Relaxed structures: FrAuI2Cl

Films of FrAuI2Cl with (100) faces were cut to different thicknesses. Each has the bulk's composition, and bare surfaces. Indices refer to the conventional cell of the ordered crystal (I4/mmm). The in-plane lattice was held at the bulk's, and all atoms relaxed.

FrAuI2Cl (I4/mmm), relaxed in PBEsol:
{"group": "I4/mmm", "cell": {"a": 8.112, "c": 11.324}, "sites": [["Au", "2a", 0, 0, 0], ["Au", "2b", 0, 0, 0.5], ["Cl", "4e", 0, 0, 0.2963], ["Fr", "4d", 0, 0.5, 0.25], ["I", "8h", 0.2324, 0.2324, 0]]}

FrAuI2Cl (I4/mmm), relaxed in r2SCAN:
{"group": "I4/mmm", "cell": {"a": 8.291, "c": 11.542}, "sites": [["Au", "2a", 0, 0, 0], ["Au", "2b", 0, 0, 0.5], ["Cl", "4e", 0, 0, 0.2994], ["Fr", "4d", 0, 0.5, 0.25], ["I", "8h", 0.2284, 0.2284, 0]]}

The (100) surface of FrAuI2Cl (I4/mmm), 4.1 Å film, relaxed in HSE06:
10
Lattice="8.3858 0 0 0 11.808 0 0 0 16.7702" pbc="T T F"
I 2.331 5.904 6.511
I 6.054 5.904 6.511
Au 4.193 0 8.385
Cl 4.193 2.271 8.385
Fr 0 3.224 8.385
Au 4.193 5.904 8.385
Fr 0 8.584 8.385
Cl 4.193 9.537 8.385
I 2.331 5.904 10.259
I 6.054 5.904 10.259

The (100) surface of FrAuI2Cl (I4/mmm), 4.1 Å film, relaxed in PBEsol:
10
Lattice="8.1118 0 0 0 11.3246 0 0 0 16.7702" pbc="T T F"
I 2.199 5.662 6.516
I 5.913 5.662 6.516
Au 4.056 0 8.385
Cl 4.056 2.254 8.385
Fr 0 3.026 8.385
Au 4.056 5.662 8.385
Fr 0 8.299 8.385
Cl 4.056 9.07 8.385
I 2.199 5.662 10.254
I 5.913 5.662 10.254

The (100) surface of FrAuI2Cl (I4/mmm), 4.1 Å film, relaxed in r2SCAN:
10
Lattice="8.2933 0 0 0 11.5445 0 0 0 16.7702" pbc="T T F"
I 2.274 5.772 6.499
I 6.019 5.772 6.499
Au 4.147 0 8.385
Cl 4.147 2.273 8.385
Fr 0 3.069 8.385
Au 4.147 5.772 8.385
Fr 0 8.476 8.385
Cl 4.147 9.271 8.385
I 2.274 5.772 10.271
I 6.019 5.772 10.271

The (100) surface of FrAuI2Cl (I4/mmm), 8.1 Å film, relaxed in HSE06:
20
Lattice="8.3858 0 0 0 11.808 0 0 0 20.8261" pbc="T T F"
I 2.282 5.904 6.384
I 6.104 5.904 6.384
Au 4.193 5.904 8.213
Au 4.193 0 8.523
Cl 4.193 2.284 8.515
Cl 4.193 9.524 8.515
Fr 0 3.121 8.567
Fr 0 8.687 8.567
I 2.368 5.904 10.135
I 6.018 5.904 10.135
I 1.825 0 10.691
I 6.561 0 10.691
Fr 4.193 2.783 12.259
Cl 0 3.62 12.311
Au 0 5.904 12.303
Cl 0 8.188 12.311
Fr 4.193 9.025 12.259
Au 0 0 12.613
I 1.911 0 14.442
I 6.475 0 14.442

The (100) surface of FrAuI2Cl (I4/mmm), 8.1 Å film, relaxed in PBEsol:
20
Lattice="8.1118 0 0 0 11.3246 0 0 0 20.8261" pbc="T T F"
I 2.132 5.662 6.479
I 5.979 5.662 6.479
Au 4.056 5.662 8.299
Cl 4.056 2.276 8.504
Cl 4.056 9.048 8.504
Au 4.056 0 8.562
Fr 0 2.986 8.567
Fr 0 8.339 8.567
I 2.239 5.662 10.238
I 5.872 5.662 10.238
I 1.816 0 10.588
I 6.295 0 10.588
Fr 4.056 2.676 12.259
Cl 0 3.386 12.322
Au 0 5.662 12.264
Cl 0 7.939 12.322
Fr 4.056 8.648 12.259
Au 0 0 12.527
I 1.924 0 14.347
I 6.188 0 14.347

The (100) surface of FrAuI2Cl (I4/mmm), 8.1 Å film, relaxed in r2SCAN:
20
Lattice="8.2933 0 0 0 11.5445 0 0 0 20.8261" pbc="T T F"
I 2.221 5.772 6.385
I 6.073 5.772 6.385
Au 4.147 5.772 8.228
Au 4.147 0 8.542
Cl 4.147 2.292 8.502
Fr 0 3.01 8.524
Fr 0 8.534 8.524
Cl 4.147 9.253 8.502
I 2.306 5.772 10.168
I 5.987 5.772 10.168
I 1.84 0 10.658
I 6.453 0 10.658
Fr 4.147 2.762 12.302
Cl 0 3.48 12.324
Au 0 5.772 12.284
Cl 0 8.064 12.324
Fr 4.147 8.783 12.302
Au 0 0 12.599
I 1.926 0 14.441
I 6.367 0 14.441

The (100) surface of FrAuI2Cl (I4/mmm), 12.2 Å film, relaxed in HSE06:
30
Lattice="8.3858 0 0 0 11.808 0 0 0 24.8821" pbc="T T F"
I 2.293 5.904 6.392
I 6.093 5.904 6.392
Au 4.193 5.904 8.229
Cl 4.193 2.286 8.34
Cl 4.193 9.522 8.34
Au 4.193 0 8.351
Fr 0 3.086 8.509
Fr 0 8.722 8.509
I 2.35 5.904 10.133
I 6.036 5.904 10.133
I 1.873 0 10.562
I 6.513 0 10.562
Au 0 0 12.441
Fr 4.193 2.891 12.441
Cl 0 3.606 12.441
Au 0 5.904 12.441
Cl 0 8.202 12.441
Fr 4.193 8.917 12.441
I 1.873 0 14.32
I 6.513 0 14.32
I 2.35 5.904 14.749
I 6.036 5.904 14.749
Fr 0 3.086 16.373
Fr 0 8.722 16.373
Au 4.193 0 16.531
Cl 4.193 2.286 16.542
Cl 4.193 9.522 16.542
Au 4.193 5.904 16.654
I 2.293 5.904 18.491
I 6.093 5.904 18.491

The (100) surface of FrAuI2Cl (I4/mmm), 12.2 Å film, relaxed in PBEsol:
30
Lattice="8.1118 0 0 0 11.3246 0 0 0 24.8821" pbc="T T F"
I 2.144 5.662 6.549
I 5.968 5.662 6.549
Au 4.056 0 8.437
Cl 4.056 2.279 8.373
Au 4.056 5.662 8.368
Cl 4.056 9.045 8.373
Fr 0 2.944 8.582
Fr 0 8.381 8.582
I 2.222 5.662 10.297
I 5.89 5.662 10.297
I 1.878 0 10.551
I 6.234 0 10.551
Au 0 0 12.441
Fr 4.056 2.772 12.441
Cl 0 3.362 12.441
Au 0 5.662 12.441
Cl 0 7.963 12.441
Fr 4.056 8.552 12.441
I 1.878 0 14.331
I 6.234 0 14.331
I 2.222 5.662 14.585
I 5.89 5.662 14.585
Fr 0 2.944 16.3
Fr 0 8.381 16.3
Au 4.056 0 16.445
Cl 4.056 2.279 16.509
Au 4.056 5.662 16.514
Cl 4.056 9.045 16.509
I 2.144 5.662 18.333
I 5.968 5.662 18.333

The (100) surface of FrAuI2Cl (I4/mmm), 12.2 Å film, relaxed in r2SCAN:
30
Lattice="8.2933 0 0 0 11.5445 0 0 0 24.8821" pbc="T T F"
I 2.235 5.772 6.419
I 6.059 5.772 6.419
Cl 4.147 2.295 8.337
Au 4.147 5.772 8.266
Cl 4.147 9.249 8.337
Au 4.147 0 8.371
Fr 0 2.986 8.493
Fr 0 8.559 8.493
I 2.293 5.772 10.201
I 6 5.772 10.201
I 1.89 0 10.543
I 6.403 0 10.543
Au 0 0 12.441
Fr 4.147 2.837 12.441
Cl 0 3.462 12.441
Au 0 5.772 12.441
Cl 0 8.082 12.441
Fr 4.147 8.707 12.441
I 1.89 0 14.339
I 6.403 0 14.339
I 2.293 5.772 14.681
I 6 5.772 14.681
Fr 0 2.986 16.389
Fr 0 8.559 16.389
Au 4.147 0 16.511
Cl 4.147 2.295 16.545
Cl 4.147 9.249 16.545
Au 4.147 5.772 16.616
I 2.235 5.772 18.463
I 6.059 5.772 18.463

The (100) surface of FrAuI2Cl (I4/mmm), 16.2 Å film, relaxed in HSE06:
40
Lattice="8.3858 0 0 0 11.808 0 0 0 28.9381" pbc="T T F"
I 2.285 5.904 6.214
I 6.101 5.904 6.214
Au 4.193 5.904 8.043
Au 4.193 0 8.389
Cl 4.193 2.285 8.376
Fr 0 3.094 8.419
Fr 0 8.714 8.419
Cl 4.193 9.523 8.376
I 2.359 5.904 9.958
I 6.026 5.904 9.958
I 1.856 0 10.568
I 6.53 0 10.568
Cl 0 3.607 12.184
Au 0 5.904 12.205
Cl 0 8.201 12.184
Fr 4.193 2.943 12.287
Fr 4.193 8.865 12.287
Au 0 0 12.46
I 1.892 0 14.329
I 6.494 0 14.329
I 2.301 5.904 14.609
I 6.085 5.904 14.609
Au 4.193 5.904 16.478
Au 4.193 0 16.733
Fr 0 2.961 16.652
Fr 0 8.847 16.652
Cl 4.193 2.297 16.754
Cl 4.193 9.511 16.754
I 2.337 5.904 18.37
I 6.049 5.904 18.37
I 1.833 0 18.98
I 6.552 0 18.98
Fr 4.193 2.81 20.52
Au 0 5.904 20.549
Fr 4.193 8.998 20.52
Cl 0 3.619 20.562
Cl 0 8.189 20.562
Au 0 0 20.896
I 1.908 0 22.724
I 6.478 0 22.724

The (100) surface of FrAuI2Cl (I4/mmm), 16.2 Å film, relaxed in PBEsol:
40
Lattice="8.1118 0 0 0 11.3246 0 0 0 28.9381" pbc="T T F"
I 2.134 5.662 6.465
I 5.978 5.662 6.465
Au 4.056 5.662 8.281
Au 4.056 0 8.545
Cl 4.056 2.277 8.477
Cl 4.056 9.047 8.477
Fr 0 2.952 8.566
Fr 0 8.373 8.566
I 2.23 5.662 10.217
I 5.882 5.662 10.217
I 1.859 0 10.613
I 6.252 0 10.613
Cl 0 3.358 12.299
Au 0 5.662 12.316
Cl 0 7.966 12.299
Fr 4.056 2.814 12.404
Fr 4.056 8.51 12.404
Au 0 0 12.512
I 1.9 0 14.389
I 6.212 0 14.389
I 2.156 5.662 14.549
I 5.956 5.662 14.549
Au 4.056 5.662 16.426
Fr 0 2.848 16.534
Fr 0 8.476 16.534
Au 4.056 0 16.622
Cl 4.056 2.304 16.639
Cl 4.056 9.02 16.639
I 2.197 5.662 18.325
I 5.915 5.662 18.325
I 1.826 0 18.721
I 6.286 0 18.721
Fr 4.056 2.711 20.373
Au 0 5.662 20.393
Fr 4.056 8.614 20.373
Cl 0 3.385 20.461
Cl 0 7.94 20.461
Au 0 0 20.657
I 1.922 0 22.473
I 6.19 0 22.473

The (100) surface of FrAuI2Cl (I4/mmm), 16.2 Å film, relaxed in r2SCAN:
40
Lattice="8.2933 0 0 0 11.5445 0 0 0 28.9381" pbc="T T F"
I 2.226 5.772 6.294
I 6.067 5.772 6.294
Au 4.147 5.772 8.138
Au 4.147 0 8.414
Cl 4.147 2.293 8.368
Fr 0 2.993 8.429
Fr 0 8.551 8.429
Cl 4.147 9.252 8.368
I 2.299 5.772 10.075
I 5.995 5.772 10.075
I 1.875 0 10.55
I 6.418 0 10.55
Cl 0 3.459 12.257
Au 0 5.772 12.267
Cl 0 8.086 12.257
Fr 4.147 2.876 12.35
Fr 4.147 8.669 12.35
Au 0 0 12.457
I 1.909 0 14.345
I 6.385 0 14.345
I 2.238 5.772 14.593
I 6.055 5.772 14.593
Au 4.147 5.772 16.481
Fr 0 2.896 16.588
Fr 0 8.648 16.588
Au 4.147 0 16.671
Cl 4.147 2.313 16.681
Cl 4.147 9.231 16.681
I 2.272 5.772 18.388
I 6.021 5.772 18.388
I 1.848 0 18.864
I 6.445 0 18.864
Fr 4.147 2.779 20.509
Au 0 5.772 20.524
Fr 4.147 8.766 20.509
Cl 0 3.479 20.57
Cl 0 8.065 20.57
Au 0 0 20.8
I 1.92 0 22.644
I 6.373 0 22.644
